Relaxed structures from a DFT study of these cases, among others:
- the vacancy left by removing a top Ga atom (originally bonded to 3 F and 2 O) and 3 F on fluorinated β-Ga2O3(010), with 11.6 F per nm²
- the reaction Ga(acac)2* + F* + Sn(acac)2(g) → Ga(acac)3* + SnF(acac)(g) at a top Ga atom (originally bonded to 3 F and 2 O) on fluorinated β-Ga2O3(010), with 11.6 F per nm²
- the reaction Ga* + 3 F* + 3 Sn(acac)2(g) → Ga vacancy + Ga(acac)3(g) + 3 SnF(acac)(g) at a top Ga atom (originally bonded to 3 F and 2 O) on fluorinated β-Ga2O3(010), with 11.6 F per nm²
- a top Ga atom (originally bonded to 3 F and 2 O) carrying 2 acac (the surface has 2 F fewer) on fluorinated β-Ga2O3(010), with 11.6 F per nm²
- a top Ga atom (originally bonded to 3 F and 2 O) carrying 3 acac (the surface has 3 F fewer) on fluorinated β-Ga2O3(010), with 11.6 F per nm²
- the reaction Ga* + 3 F* + 3 Hacac(g) → Ga vacancy + Ga(acac)3(g) + 3 HF(g) at a top Ga atom (originally bonded to 3 F and 2 O) on fluorinated β-Ga2O3(010), with 11.6 F per nm²
- the reaction Ga(acac)2* + F* + Hacac(g) → Ga(acac)3* + HF(g) at a top Ga atom (originally bonded to 3 F and 2 O) on fluorinated β-Ga2O3(010), with 11.6 F per nm²
- the reaction Ga(acac)3* → Ga vacancy + Ga(acac)3(g) at a top Ga atom (originally bonded to 3 F and 2 O) on fluorinated β-Ga2O3(010), with 11.6 F per nm²

They can include metastable forms and reference structures, such as a clean host or a free molecule. Learned potentials proposed many of the starting structures, and made any amorphous part.

A slab (C15F29Ga48H21O62), relaxed in r2SCAN+rVV10 with the first 48 atoms held:
175
Lattice="11.595 0 0 -2.9132 11.8541 0 0 0 30" pbc="T T F"
F 0.421 1.846 6.002
F 6.207 1.847 6.006
F 2.45 10.017 6.001
F 8.243 10.016 6
F 1.438 5.93 6.186
F 7.235 5.929 6.186
F 4.337 5.929 6.371
F 10.134 5.93 6.371
Ga 0.072 5.023 7.224
Ga 5.868 5.022 7.224
Ga 2.802 6.839 7.224
Ga 8.6 6.838 7.224
F 1.545 0.019 7.572
F 7.342 0.02 7.572
Ga 1.18 1.976 7.566
Ga 6.975 1.976 7.567
O 1.456 3.825 7.609
F 4.438 3.794 7.647
O 7.253 3.825 7.608
F 10.237 3.793 7.646
O 1.418 8.035 7.608
O 7.216 8.034 7.609
F -1.565 8.067 7.646
F 4.232 8.066 7.645
Ga 1.692 9.885 7.566
Ga 7.489 9.884 7.566
F 1.327 11.842 7.574
F 7.126 11.844 7.573
O 0.003 5.939 8.832
O 2.871 5.923 8.832
O 5.801 5.938 8.832
O 8.669 5.922 8.832
O 2.711 2.022 8.922
O 8.508 2.022 8.923
Ga 2.882 4.02 8.894
Ga 8.68 4.019 8.893
Ga -0.009 7.841 8.893
Ga 5.79 7.84 8.894
O 0.161 9.838 8.921
O 5.959 9.839 8.92
Ga 4.268 1.071 9.055
Ga 10.066 1.071 9.054
O 0.104 1.823 9.086
O 5.9 1.823 9.087
O 2.77 10.037 9.085
O 8.567 10.038 9.085
Ga -1.396 10.79 9.053
Ga 4.402 10.79 9.053
Ga -0.027 4.852 10.329
Ga 5.735 4.853 10.337
Ga 8.719 7.007 10.322
O 1.538 3.864 10.449
O 4.132 3.988 10.438
O 9.943 3.988 10.389
Ga 2.901 6.96 10.37
O -1.29 7.914 10.379
O 4.509 7.861 10.376
Ga 1.359 1.878 10.549
O 7.325 3.868 10.483
O 1.344 7.993 10.467
O 7.131 8.002 10.482
Ga 1.517 10.002 10.539
Ga 7.341 9.989 10.528
O 10.043 0.04 10.568
O 4.283 0.06 10.587
Ga 7.122 1.887 10.56
O -1.399 11.802 10.576
O 4.424 11.831 10.554
Ga 8.782 4.094 11.91
O 0.009 5.91 11.861
O 5.838 5.853 11.91
O 8.63 6.017 11.89
Ga -0.093 7.813 11.901
Ga 5.659 7.759 11.882
O 5.866 9.778 11.943
O 0.134 1.982 12.026
O 2.79 2.072 11.962
O 8.575 2.1 11.986
Ga 2.972 4.052 12.046
O 2.875 5.976 11.953
O 0.105 9.781 11.952
O 2.761 9.863 12.018
Ga 10.149 1.104 12.067
O 5.969 1.922 12.09
O 8.503 9.917 12.081
Ga -1.464 10.792 12.135
Ga 4.306 10.81 12.062
Ga 4.343 1.06 12.164
O 1.549 3.891 13.383
O 10 4.106 13.429
Ga 5.789 4.831 13.433
Ga 0.056 4.875 13.385
Ga 8.693 7.057 13.394
O 4.493 7.813 13.404
O -1.337 7.954 13.425
Ga 7.134 10.021 13.401
Ga 1.395 1.991 13.504
O 7.39 3.921 13.54
Ga 2.866 6.952 13.523
O 1.309 7.965 13.505
O 7.143 8.024 13.545
Ga 1.576 9.931 13.499
O 1.408 0.024 13.588
O 10.13 0.043 13.577
Ga 7.231 1.883 13.55
O 4.269 3.884 13.577
O 1.391 11.809 13.614
O 4.382 11.822 13.587
O 2.747 1.799 14.823
F 0.026 6.033 14.795
Ga -0.123 11.732 14.848
F -0.058 2.144 14.888
F 5.825 2.055 14.881
O 8.616 2.095 14.875
Ga 8.828 3.985 14.876
F 5.997 5.998 14.851
F 8.645 5.992 14.874
Ga 5.652 7.922 14.863
Ga -0.153 8.083 14.89
F 3.053 9.755 14.889
O 5.998 9.799 14.885
O 0.298 9.9 14.889
F 2.891 6.088 15.049
Ga 10.068 1.042 15.139
Ga 4.526 10.837 15.137
Ga 4.123 2.842 15.25
O 4.68 4.144 16.419
H 1.396 4.832 16.443
F 10.333 0.01 16.504
F -0.726 7.812 16.519
F 5.031 7.884 16.503
F -1.017 11.81 16.469
F 9.097 4.17 16.602
F 4.441 11.794 16.576
O 4.247 1.423 17.062
H -0.206 5.035 17.223
H 7.08 5.472 17.23
C 0.808 4.66 17.344
C 5.565 4.004 17.355
O 1.971 2.637 17.505
C 0.845 3.221 17.724
H 5.498 6.105 17.681
C 5.291 1.58 17.818
C 6.184 5.273 17.827
C 5.959 2.797 17.922
Ga 2.406 0.885 18.093
H 1.296 5.234 18.14
H 2.604 11.35 18.217
C -0.273 2.617 18.3
H 10.424 3.215 18.363
O 0.158 10.994 18.547
H 6.794 2.84 18.607
C 5.749 0.45 18.68
O 0.666 0.498 18.815
C -0.317 1.313 18.805
H 6.773 11.78 18.83
H 6.82 0.526 18.851
H 6.5 5.192 18.865
H -0.307 8.57 19.131
C 10.013 0.79 19.409
H 9.225 1.541 19.414
H 1.383 8.808 19.516
H 5.241 0.498 19.645
C 0.193 10.539 19.736
O 3.033 1.598 19.8
C 0.367 9.059 19.836
H 10.212 0.453 20.429
H 0.212 8.688 20.847
C 3.055 0.883 20.862
C 0.139 11.341 20.886
H 0.164 10.85 21.848
C 3.131 1.66 22.14
H 3.989 2.334 22.095
H 2.241 2.288 22.225
H 3.21 1.02 23.015

A slab (C15F29Ga48H21O62), relaxed in r2SCAN+rVV10 with the first 48 atoms held:
175
Lattice="11.595 0 0 -2.9132 11.8541 0 0 0 30" pbc="T T F"
F 0.421 1.846 6.002
F 6.207 1.847 6.006
F 2.45 10.017 6.001
F 8.243 10.016 6
F 1.438 5.93 6.186
F 7.235 5.929 6.186
F 4.337 5.929 6.371
F 10.134 5.93 6.371
Ga 0.072 5.023 7.224
Ga 5.868 5.022 7.224
Ga 2.802 6.839 7.224
Ga 8.6 6.838 7.224
F 1.545 0.019 7.572
F 7.342 0.02 7.572
Ga 1.18 1.976 7.566
Ga 6.975 1.976 7.567
O 1.456 3.825 7.609
F 4.438 3.794 7.647
O 7.253 3.825 7.608
F 10.237 3.793 7.646
O 1.418 8.035 7.608
O 7.216 8.034 7.609
F -1.565 8.067 7.646
F 4.232 8.066 7.645
Ga 1.692 9.885 7.566
Ga 7.489 9.884 7.566
F 1.327 11.842 7.574
F 7.126 11.844 7.573
O 0.003 5.939 8.832
O 2.871 5.923 8.832
O 5.801 5.938 8.832
O 8.669 5.922 8.832
O 2.711 2.022 8.922
O 8.508 2.022 8.923
Ga 2.882 4.02 8.894
Ga 8.68 4.019 8.893
Ga -0.009 7.841 8.893
Ga 5.79 7.84 8.894
O 0.161 9.838 8.921
O 5.959 9.839 8.92
Ga 4.268 1.071 9.055
Ga 10.066 1.071 9.054
O 0.104 1.823 9.086
O 5.9 1.823 9.087
O 2.77 10.037 9.085
O 8.567 10.038 9.085
Ga -1.396 10.79 9.053
Ga 4.402 10.79 9.053
Ga -0.024 4.838 10.321
Ga 5.729 4.852 10.34
Ga 8.712 7.008 10.315
O 4.132 3.974 10.439
O 9.942 3.982 10.385
Ga 2.902 6.967 10.357
O -1.294 7.903 10.368
O 4.507 7.872 10.362
O 1.541 3.845 10.452
O 7.32 3.867 10.48
O 1.34 7.99 10.46
O 7.137 8.022 10.49
Ga 1.506 10.005 10.528
Ga 7.357 10.011 10.544
O 4.278 0.065 10.588
O 10.038 0.055 10.575
Ga 1.357 1.864 10.554
Ga 7.119 1.885 10.562
O -1.388 11.799 10.592
O 4.412 11.832 10.559
Ga 8.771 4.095 11.897
O 0.017 5.884 11.855
O 5.817 5.864 11.906
O 2.871 5.961 11.923
O 8.589 6.011 11.873
Ga -0.105 7.793 11.88
Ga 5.663 7.781 11.861
O 0.088 9.774 11.929
O 5.858 9.809 11.934
O 0.154 1.954 12.034
O 2.804 2.065 12.021
O 8.565 2.109 11.999
Ga 2.966 4.044 12.043
O 2.734 9.881 12.013
Ga 10.147 1.121 12.078
O 5.96 1.935 12.088
O 8.511 9.981 12.112
Ga 4.285 10.82 12.077
Ga 4.355 1.042 12.176
Ga -1.442 10.838 12.202
O 4.46 7.853 13.338
O 1.556 3.866 13.389
O 9.988 4.113 13.41
Ga 0.059 4.85 13.381
Ga 5.775 4.865 13.45
Ga 8.629 7.066 13.367
O -1.355 7.862 13.383
Ga 7.102 10.067 13.409
Ga 1.422 1.966 13.531
O 7.366 3.938 13.549
Ga 2.857 6.962 13.466
O 1.287 7.928 13.466
O 7.129 8.101 13.529
Ga 1.501 9.918 13.461
O 10.125 0.074 13.597
Ga 7.196 1.905 13.567
O 4.254 3.909 13.595
O 1.37 11.811 13.635
O 4.353 11.846 13.6
O 1.521 0.061 13.681
F 6.073 6.153 14.74
F -0.109 2.145 14.788
F 0.082 5.967 14.833
Ga -0.187 7.99 14.839
Ga 5.566 8.002 14.819
F 3.03 9.71 14.809
O 0.133 9.811 14.751
F 5.76 2.044 14.865
O 8.577 2.12 14.902
Ga 8.821 4.004 14.855
F 8.646 6.013 14.858
O 5.912 9.847 14.877
F 2.959 6.086 14.983
Ga 0.013 11.698 15.031
O 2.646 1.889 15.124
Ga 10.028 1.064 15.171
Ga 4.422 10.886 15.169
Ga 4.155 3.019 15.321
O 5.095 4.405 16.177
F 4.833 7.91 16.425
O 1.468 11.329 16.384
F -0.712 7.753 16.5
F 7.198 11.78 16.476
O 1.728 0.005 16.608
F 9.168 4.212 16.56
F 4.347 11.799 16.644
O 2.171 3.844 16.915
H 7.321 5.787 16.876
Ga 1.907 1.949 17.065
O 4.131 2.052 17.075
H 2.575 8.859 17.141
H 2.895 6.196 17.196
O 0.009 2.149 17.321
C 5.768 4.382 17.278
C 1.255 10.5 17.314
H 1.236 6.768 17.541
C 1.467 4.662 17.626
C 6.535 5.613 17.613
H 5.86 6.47 17.577
C -1.151 10.965 17.606
H 8.444 10.304 17.686
C 2.009 6.04 17.804
C 2.407 9.698 17.826
H 3.322 10.285 17.827
C -0.014 10.275 17.906
C 4.957 2.201 18.057
C -0.403 3.106 18.08
H 9.263 2.212 18.232
C 5.784 3.309 18.162
C 0.266 4.317 18.242
C -2.415 10.769 18.345
H 6.998 5.529 18.593
H -2.83 11.739 18.621
H 5.777 0.411 18.737
H -0.077 9.525 18.68
F 2.138 1.638 18.819
C 9.938 2.818 18.836
H -0.214 5.077 18.842
H 2.21 9.291 18.816
H 2.249 6.192 18.861
H 6.432 3.377 19.024
C 5.03 1.131 19.086
H 4.068 0.639 19.2
H 9.439 3.729 19.157
H -2.259 10.151 19.226
H 10.218 2.231 19.718
H 5.367 1.531 20.04

A molecule (C15GaH21O6), relaxed in r2SCAN+rVV10:
43
C15GaH21O6
Ga 0.057 0.045 -0.088
O 0.279 -1.162 -1.61
C -0.547 -2.051 -1.989
C -0.08 -2.904 -3.131
C -1.813 -2.269 -1.435
C -2.367 -1.512 -0.397
C -3.753 -1.82 0.088
O -1.793 -0.544 0.195
H 0.856 -3.39 -2.85
H -0.811 -3.656 -3.419
H 0.14 -2.262 -3.986
H -2.413 -3.065 -1.851
H -3.719 -2.022 1.16
H -4.379 -0.936 -0.047
H -4.201 -2.665 -0.43
O 1.908 0.625 -0.32
C 2.296 1.659 -0.95
C 3.775 1.91 -0.906
C 1.466 2.536 -1.657
C 0.081 2.388 -1.783
C -0.7 3.38 -2.595
O -0.611 1.458 -1.262
H 4.063 2.811 -1.442
H 4.292 1.049 -1.334
H 4.092 1.985 0.136
H 1.929 3.378 -2.151
H -1.456 3.841 -1.957
H -1.234 2.849 -3.386
H -0.071 4.151 -3.033
O -0.161 1.268 1.428
C -0.066 0.958 2.657
C -0.392 2.065 3.616
C 0.313 -0.295 3.15
C 0.677 -1.385 2.353
C 1.104 -2.669 3.002
O 0.69 -1.396 1.082
H -0.271 1.769 4.656
H -1.421 2.387 3.446
H 0.248 2.923 3.402
H 0.351 -0.422 4.223
H 1.088 -2.616 4.088
H 2.11 -2.92 2.662
H 0.446 -3.473 2.666
